Relaxed structures: Pm-3m BaNbO3(100) on Fddd TiSi2(010)

6 cells of BaNbO3(100) on 5 of TiSi2(010), with [001] along [30-1]; the film is strained by +2.4% and −1.0% in the plane and −0.2% along its normal. The learned potential PET-MAD placed the film on the substrate, for up to three pairs of terminations. DFT then relaxed up to 6 Å on each side of the interface, with the rest of the substrate held and the rest of the film rigid, and the same atoms of each slab alone.

The interface (18 Ba, 18 Nb, 54 O, 60 Si and 30 Ti atoms), relaxed in r2SCAN+rVV10:
180
Lattice="7.1659 4.2541 0 -9.5545 8.5082 0 0 0 38.4" pbc="T T F"
Si -1.204 2.115 7.67
Si -3.593 6.37 7.67
Si 1.184 6.369 7.67
Si -5.982 10.623 7.67
Si -1.204 10.623 7.67
Ti -2.383 4.252 8.203
Ti 2.394 4.252 8.203
Ti -9.549 8.506 8.203
Ti -4.772 8.506 8.203
Ti 0.005 8.506 8.203
Si 1.194 2.13 8.945
Si -5.972 6.384 8.945
Si -1.194 6.384 8.945
Si 3.583 6.384 8.945
Si -3.583 10.638 8.945
Si -4.775 4.255 9.349
Si 0.002 4.255 9.349
Si 4.779 4.255 9.349
Si -7.164 8.509 9.349
Si -2.387 8.509 9.349
Ti -1.197 2.128 10.277
Ti 3.581 2.128 10.277
Ti -3.585 6.382 10.277
Ti 1.192 6.383 10.277
Ti -1.197 10.636 10.277
Si -0.001 0.001 10.96
Si -2.389 4.255 10.96
Si 2.388 4.255 10.96
Si -4.778 8.509 10.96
Si -0.001 8.509 10.96
Si 1.191 2.126 11.517
Si -5.975 6.38 11.517
Si -1.198 6.38 11.517
Si 3.579 6.38 11.517
Si -3.586 10.634 11.517
Ti -4.777 4.255 12.25
Ti 0 4.255 12.25
Ti 4.777 4.255 12.25
Ti -7.166 8.509 12.25
Ti -2.388 8.509 12.25
Si -1.194 2.127 12.975
Si 3.583 2.127 12.975
Si -3.583 6.381 12.975
Si 1.194 6.381 12.975
Si -1.194 10.635 12.975
Si 0 0 13.596
Si -2.389 4.254 13.596
Si 2.389 4.254 13.596
Si -4.777 8.508 13.596
Si 0 8.508 13.596
Ti -5.97 6.388 14.322
Ti -1.199 6.385 14.35
Ti 3.58 6.381 14.303
Ti 1.192 2.128 14.359
Ti -3.581 10.631 14.379
Si -4.766 4.245 15.011
Si 4.786 4.248 14.985
Si -0.022 4.261 15.043
Si -7.158 8.513 15.068
Si -2.396 8.501 15.085
Si -1.202 2.147 15.646
Si 1.165 6.381 15.637
Si -1.221 10.648 15.62
Si -3.568 6.364 15.672
Si -5.948 10.617 15.7
Ti 2.353 4.26 16.264
Ti -0.024 8.486 16.293
Ti 0.014 0.02 16.41
Ti -2.393 4.248 16.502
Ti -4.76 8.502 16.47
Si -6.145 6.399 16.882
Si 3.457 6.395 16.935
Si 1.164 2.21 17.1
Si -1.122 6.364 17.199
Si -3.428 10.489 17.211
Si 4.537 4.374 17.467
Si 2.153 8.646 17.64
Si 0.044 4.209 17.769
Si -7.327 8.755 17.845
Si -2.272 8.437 17.861
Ti -1.247 2.161 18.542
Ti -3.43 6.192 18.541
Ti 1.133 6.345 18.569
Ti -5.75 10.594 18.635
Ti -1.124 10.821 18.646
Si 6.254 3.778 18.777
Si -5.493 7.542 18.815
Si 2.481 4.251 18.855
Si 0.011 8.598 18.893
Si -3.447 3.362 18.981
O -1.133 2.457 20.491
Nb 0.652 3.635 20.53
Nb -5.175 5.176 20.534
O -3.136 6.058 20.479
Nb -1.376 7.217 20.549
Nb -7.02 8.545 20.548
O -0.204 5.527 20.557
Nb 4.165 5.468 20.605
O 3.188 7.552 20.64
O -5.255 9.855 20.563
Nb -3.395 10.618 20.657
O -1.393 11.483 20.671
O 1.52 1.805 20.776
O -2.467 8.856 20.938
O 5.208 3.96 21.14
O 2.382 4.618 21.219
O -5.903 6.82 21.215
O 0.386 8.268 21.153
Ba -2.183 4.32 22.506
Ba -0.157 0.825 22.651
Ba 3.356 2.811 22.721
Ba 1.403 6.468 22.699
Ba -4.139 7.866 22.725
O 0.467 3.567 22.751
O -4.823 4.994 22.783
O 4.226 5.894 22.751
O -1.451 7.037 22.754
O -7 8.634 22.781
Ba -0.629 10 22.758
O -3.367 10.666 22.77
Nb 0.581 3.617 24.723
Nb -4.951 5.022 24.716
Nb 4.19 5.749 24.715
Nb -1.391 7.139 24.729
Nb -6.969 8.573 24.736
Nb -3.381 10.707 24.749
O 1.59 1.844 24.803
O -1.194 2.548 24.81
O 5.171 3.976 24.759
O 2.389 4.671 24.752
O -0.392 5.377 24.792
O -3.178 6.09 24.815
O -5.967 6.794 24.773
O 3.191 7.509 24.826
O 0.405 8.212 24.77
O -2.38 8.921 24.792
O -5.168 9.627 24.797
O -1.597 11.777 24.797
Ba -0.197 0.772 26.759
Ba 3.386 2.899 26.759
O 0.6 3.609 26.797
Ba -2.187 4.317 26.759
O -4.973 5.027 26.797
O 4.183 5.736 26.797
Ba 1.396 6.444 26.759
O -1.39 7.154 26.797
Ba -4.178 7.862 26.759
O -6.964 8.573 26.797
Ba -0.595 9.989 26.759
O -3.381 10.7 26.797
O 1.596 1.839 28.834
O -1.193 2.546 28.846
Nb 0.599 3.611 28.841
O 5.179 3.966 28.834
O 2.39 4.673 28.846
Nb -4.974 5.029 28.841
O -0.394 5.384 28.834
Nb 4.182 5.738 28.841
O -3.184 6.091 28.846
O -5.968 6.802 28.834
Nb -1.391 7.156 28.841
O 3.189 7.511 28.834
O 0.399 8.218 28.846
Nb -6.965 8.574 28.841
O -2.385 8.929 28.834
O -5.174 9.636 28.846
Nb -3.382 10.701 28.841
O -1.591 11.763 28.846
Ba -0.192 0.778 30.745
Ba 3.391 2.905 30.745
Ba -2.182 4.323 30.745
Ba 1.401 6.45 30.745
Ba -4.173 7.868 30.745
Ba -0.59 9.995 30.745
O 0.597 3.606 30.843
O -4.976 5.024 30.843
O 4.18 5.733 30.843
O -1.393 7.151 30.843
O -6.967 8.569 30.843
O -3.384 10.696 30.843

The strained slab of Pm-3m BaNbO3(100) alone (18 Ba, 18 Nb and 54 O atoms), relaxed in r2SCAN+rVV10:
90
Lattice="7.1659 4.2541 0 -9.5545 8.5082 0 0 0 24" pbc="T T F"
O 1.613 1.861 6.938
O 5.196 3.988 6.938
O -0.377 5.406 6.938
O -5.951 6.824 6.938
O 3.205 7.533 6.938
O -2.368 8.951 6.938
O -1.174 2.571 6.958
Nb 0.618 3.634 7.022
O 2.409 4.697 6.958
Nb -4.955 5.053 7.022
Nb 4.201 5.762 7.022
O -3.165 6.115 6.958
Nb -1.372 7.18 7.022
O 0.418 8.243 6.958
Nb -6.946 8.598 7.022
O -5.155 9.661 6.958
Nb -3.363 10.725 7.022
O -1.572 11.788 6.958
Ba -0.179 0.798 8.878
Ba 3.404 2.925 8.878
O 0.618 3.633 8.935
Ba -2.169 4.343 8.878
O -4.956 5.051 8.935
O 4.2 5.76 8.935
Ba 1.414 6.47 8.878
O -1.373 7.178 8.935
Ba -4.16 7.888 8.878
O -6.946 8.596 8.935
Ba -0.577 10.015 8.878
O -3.363 10.723 8.935
O 1.613 1.86 10.984
O -1.173 2.569 10.988
Nb 0.618 3.633 10.983
O 5.197 3.987 10.984
O 2.409 4.696 10.988
Nb -4.955 5.051 10.983
O -0.377 5.405 10.984
Nb 4.201 5.76 10.983
O -3.164 6.114 10.988
O -5.95 6.823 10.984
Nb -1.372 7.178 10.983
O 3.206 7.532 10.984
O 0.419 8.241 10.988
Nb -6.946 8.596 10.983
O -2.368 8.95 10.984
O -5.154 9.659 10.988
Nb -3.363 10.723 10.983
O -1.571 11.786 10.988
Ba -0.178 0.795 12.993
Ba 3.405 2.922 12.993
O 0.619 3.633 13.031
Ba -2.168 4.34 12.993
O -4.954 5.051 13.031
O 4.202 5.76 13.031
Ba 1.415 6.467 12.993
O -1.371 7.178 13.031
Ba -4.159 7.885 12.993
O -6.945 8.596 13.031
Ba -0.576 10.012 12.993
O -3.362 10.723 13.031
O 1.615 1.862 15.067
O -1.174 2.569 15.079
Nb 0.618 3.634 15.075
O 5.198 3.989 15.067
O 2.409 4.696 15.079
Nb -4.955 5.053 15.075
O -0.376 5.407 15.067
Nb 4.201 5.761 15.075
O -3.165 6.114 15.079
O -5.949 6.825 15.067
Nb -1.372 7.179 15.075
O 3.207 7.534 15.067
O 0.418 8.241 15.079
Nb -6.946 8.598 15.075
O -2.366 8.952 15.067
O -5.155 9.659 15.079
Nb -3.363 10.725 15.075
O -1.572 11.786 15.079
Ba -0.173 0.801 16.979
Ba 3.41 2.929 16.979
Ba -2.163 4.346 16.979
Ba 1.42 6.474 16.979
Ba -4.154 7.892 16.979
Ba -0.571 10.019 16.979
O 0.616 3.629 17.076
O -4.957 5.047 17.076
O 4.199 5.756 17.076
O -1.374 7.174 17.076
O -6.948 8.592 17.076
O -3.365 10.719 17.076

The interface (18 Ba, 18 Nb, 54 O, 60 Si and 30 Ti atoms), relaxed in r2SCAN+rVV10:
180
Lattice="7.1659 4.2541 0 -9.5545 8.5082 0 0 0 38.4" pbc="T T F"
Si -1.204 2.115 7.114
Si -3.593 6.37 7.114
Si 1.184 6.369 7.114
Si -5.982 10.623 7.114
Si -1.204 10.623 7.114
Ti -2.383 4.252 7.647
Ti 2.394 4.252 7.647
Ti -9.549 8.506 7.647
Ti -4.772 8.506 7.647
Ti 0.005 8.506 7.647
Si 1.194 2.13 8.389
Si -5.972 6.384 8.389
Si -1.194 6.384 8.389
Si 3.583 6.384 8.389
Si -3.583 10.638 8.389
Si -4.775 4.255 8.793
Si 0.002 4.255 8.793
Si 4.779 4.255 8.793
Si -7.164 8.509 8.793
Si -2.387 8.509 8.793
Ti -1.197 2.128 9.721
Ti 3.581 2.128 9.721
Ti -3.585 6.382 9.721
Ti 1.192 6.383 9.721
Ti -1.197 10.636 9.721
Si -0.001 0.001 10.404
Si -2.389 4.255 10.404
Si 2.388 4.255 10.404
Si -4.778 8.509 10.404
Si -0.001 8.509 10.404
Si 1.191 2.126 10.961
Si -5.975 6.38 10.961
Si -1.198 6.38 10.961
Si 3.579 6.38 10.961
Si -3.586 10.634 10.961
Ti -4.777 4.255 11.694
Ti 0 4.255 11.694
Ti 4.777 4.255 11.694
Ti -7.166 8.509 11.694
Ti -2.388 8.509 11.694
Si -1.194 2.127 12.419
Si 3.583 2.127 12.419
Si -3.583 6.381 12.419
Si 1.194 6.381 12.419
Si -1.194 10.635 12.419
Si 0 0 13.04
Si -2.389 4.254 13.04
Si 2.389 4.254 13.04
Si -4.777 8.508 13.04
Si 0 8.508 13.04
Ti 1.194 2.131 13.788
Ti -5.972 6.383 13.791
Ti -1.194 6.385 13.793
Ti 3.581 6.379 13.798
Ti -3.585 10.634 13.797
Si -4.776 4.256 14.506
Si 0.001 4.26 14.499
Si 4.779 4.253 14.506
Si -7.165 8.514 14.501
Si -2.387 8.51 14.501
Si -1.19 2.129 15.05
Si 3.588 2.132 15.096
Si -3.575 6.382 15.074
Si 1.193 6.389 15.094
Si -1.196 10.642 15.067
Ti -2.391 4.251 15.803
Ti 2.387 4.254 15.755
Ti 7.162 4.252 15.81
Ti -4.777 8.504 15.768
Ti -0.005 8.51 15.777
Si 1.193 2.138 16.632
Si -1.202 6.384 16.645
Si -5.982 6.379 16.655
Si 3.559 6.361 16.677
Si -3.607 10.616 16.665
Si -7.134 8.529 17.147
Si 4.82 4.244 17.233
Si -4.745 4.253 17.174
Si 0.027 4.281 17.181
Si -2.351 8.515 17.236
Ti -1.199 2.161 17.712
Ti 3.554 2.154 17.817
Ti -3.591 6.392 17.766
Ti 1.165 6.431 17.811
Ti -1.215 10.697 17.75
Si 2.466 4.368 18.304
Si -4.706 8.577 18.345
Si -2.272 4.324 18.447
Si 0.128 8.683 18.367
Si 0.172 0.179 18.459
Ba 0.569 3.195 20.976
Ba -1.407 6.799 21.031
Ba -6.957 8.118 21.031
Ba -4.951 4.587 21.077
Ba 4.182 5.334 21.059
Ba -3.393 10.331 21.055
O 3.358 2.394 21.28
O 1.315 6.055 21.287
O -4.17 7.275 21.33
O -0.727 9.627 21.337
O -0.322 0.303 21.357
O -2.253 3.801 21.36
Nb -0.22 0.342 23.222
O 1.553 1.389 23.223
Nb 3.352 2.457 23.17
Nb -2.205 3.884 23.226
O 2.354 4.23 23.209
O -0.433 4.939 23.23
Nb 1.362 6.007 23.178
O -6.01 6.353 23.245
Nb -4.201 7.42 23.203
O -2.429 8.48 23.247
O -5.202 9.178 23.238
Nb -0.625 9.561 23.21
O -1.218 2.105 23.32
O 5.124 3.509 23.254
O -3.205 5.635 23.322
O 3.14 7.057 23.255
O 0.361 7.79 23.253
O -1.624 11.336 23.32
O -0.24 0.329 25.286
O 3.336 2.445 25.252
Ba 0.572 3.168 25.277
O -2.22 3.863 25.288
Ba -5.011 4.577 25.278
Ba 4.138 5.286 25.273
O 1.35 5.992 25.255
Ba -1.424 6.713 25.278
O -4.22 7.414 25.272
Ba -6.996 8.131 25.278
O -0.637 9.542 25.276
Ba -3.426 10.256 25.274
Nb -0.239 0.323 27.313
O 1.551 1.386 27.317
O -1.236 2.095 27.319
Nb 3.344 2.45 27.313
O 5.134 3.513 27.317
Nb -2.229 3.868 27.313
O 2.347 4.222 27.319
O -0.44 4.931 27.317
O -3.226 5.64 27.319
Nb 1.353 5.995 27.313
O -6.013 6.349 27.317
O 3.143 7.058 27.317
Nb -4.22 7.413 27.313
O 0.357 7.767 27.319
O -2.43 8.476 27.317
O -5.217 9.185 27.319
Nb -0.637 9.54 27.313
O -1.634 11.313 27.319
O -0.241 0.321 29.367
O 3.342 2.448 29.367
Ba 0.553 3.16 29.417
O -2.231 3.866 29.367
Ba -5.021 4.578 29.417
Ba 4.136 5.287 29.417
O 1.352 5.993 29.367
Ba -1.438 6.705 29.417
O -4.222 7.412 29.367
Ba -7.011 8.123 29.417
O -0.639 9.539 29.367
Ba -3.428 10.25 29.417
Nb -0.247 0.325 31.295
O 1.55 1.389 31.346
Nb 3.335 2.452 31.295
O 5.133 3.516 31.346
Nb -2.238 3.87 31.295
O -0.44 4.934 31.346
Nb 1.345 5.997 31.295
O -6.014 6.352 31.346
O 3.143 7.061 31.346
Nb -4.228 7.415 31.295
O -2.431 8.479 31.346
Nb -0.645 9.542 31.295
O -1.237 2.098 31.376
O 2.346 4.225 31.376
O -3.228 5.643 31.376
O 0.355 7.77 31.376
O -5.218 9.188 31.376
O -1.635 11.316 31.376

The strained slab of Pm-3m BaNbO3(100) alone (18 Ba, 18 Nb and 54 O atoms), relaxed in r2SCAN+rVV10:
90
Lattice="7.1659 4.2541 0 -9.5545 8.5082 0 0 0 24" pbc="T T F"
O -0.232 0.325 6.969
O 3.351 2.452 6.969
Ba 0.565 3.163 7.004
O -2.223 3.87 6.969
Ba -5.008 4.581 7.004
Ba 4.148 5.29 7.004
O 1.36 5.997 6.969
Ba -1.425 6.708 7.004
O -4.213 7.415 6.969
Ba -6.999 8.126 7.004
O -0.63 9.542 6.969
Ba -3.416 10.253 7.004
Nb -0.232 0.326 8.925
O 1.56 1.389 8.923
O -1.227 2.098 8.937
Nb 3.351 2.453 8.925
O 5.143 3.516 8.923
Nb -2.222 3.871 8.925
O 2.356 4.225 8.937
O -0.431 4.934 8.923
O -3.218 5.643 8.937
Nb 1.361 5.998 8.925
O -6.004 6.352 8.923
O 3.152 7.061 8.923
Nb -4.213 7.416 8.925
O 0.365 7.77 8.937
O -2.421 8.479 8.923
O -5.208 9.188 8.937
Nb -0.63 9.543 8.925
O -1.625 11.315 8.937
O -0.232 0.326 10.953
O 3.351 2.453 10.953
Ba 0.565 3.161 11.033
O -2.222 3.871 10.953
Ba -5.009 4.579 11.033
Ba 4.148 5.288 11.033
O 1.361 5.997 10.953
Ba -1.426 6.706 11.033
O -4.213 7.416 10.953
Ba -6.999 8.124 11.033
O -0.63 9.543 10.953
Ba -3.416 10.252 11.033
Nb -0.231 0.325 13.013
O 1.559 1.388 13.017
O -1.228 2.098 13.019
Nb 3.352 2.452 13.013
O 5.142 3.515 13.017
Nb -2.221 3.87 13.013
O 2.355 4.225 13.019
O -0.431 4.933 13.017
O -3.218 5.643 13.019
Nb 1.362 5.997 13.013
O -6.005 6.351 13.017
O 3.151 7.06 13.017
Nb -4.212 7.415 13.013
O 0.365 7.77 13.019
O -2.422 8.478 13.017
O -5.209 9.188 13.019
Nb -0.629 9.543 13.013
O -1.626 11.315 13.019
O -0.232 0.324 15.067
O 3.35 2.451 15.067
Ba 0.561 3.162 15.117
O -2.223 3.869 15.067
Ba -5.013 4.58 15.117
Ba 4.144 5.289 15.117
O 1.36 5.996 15.067
Ba -1.43 6.707 15.117
O -4.213 7.414 15.067
Ba -7.003 8.125 15.117
O -0.631 9.541 15.067
Ba -3.42 10.252 15.117
Nb -0.239 0.327 16.995
O 1.558 1.391 17.046
Nb 3.344 2.454 16.995
O 5.141 3.518 17.046
Nb -2.23 3.872 16.995
O -0.432 4.936 17.046
Nb 1.353 5.999 16.995
O -6.005 6.354 17.046
O 3.151 7.063 17.046
Nb -4.22 7.417 16.995
O -2.423 8.481 17.046
Nb -0.637 9.544 16.995
O -1.229 2.101 17.076
O 2.354 4.228 17.076
O -3.219 5.646 17.076
O 0.364 7.773 17.076
O -5.21 9.191 17.076
O -1.627 11.318 17.076
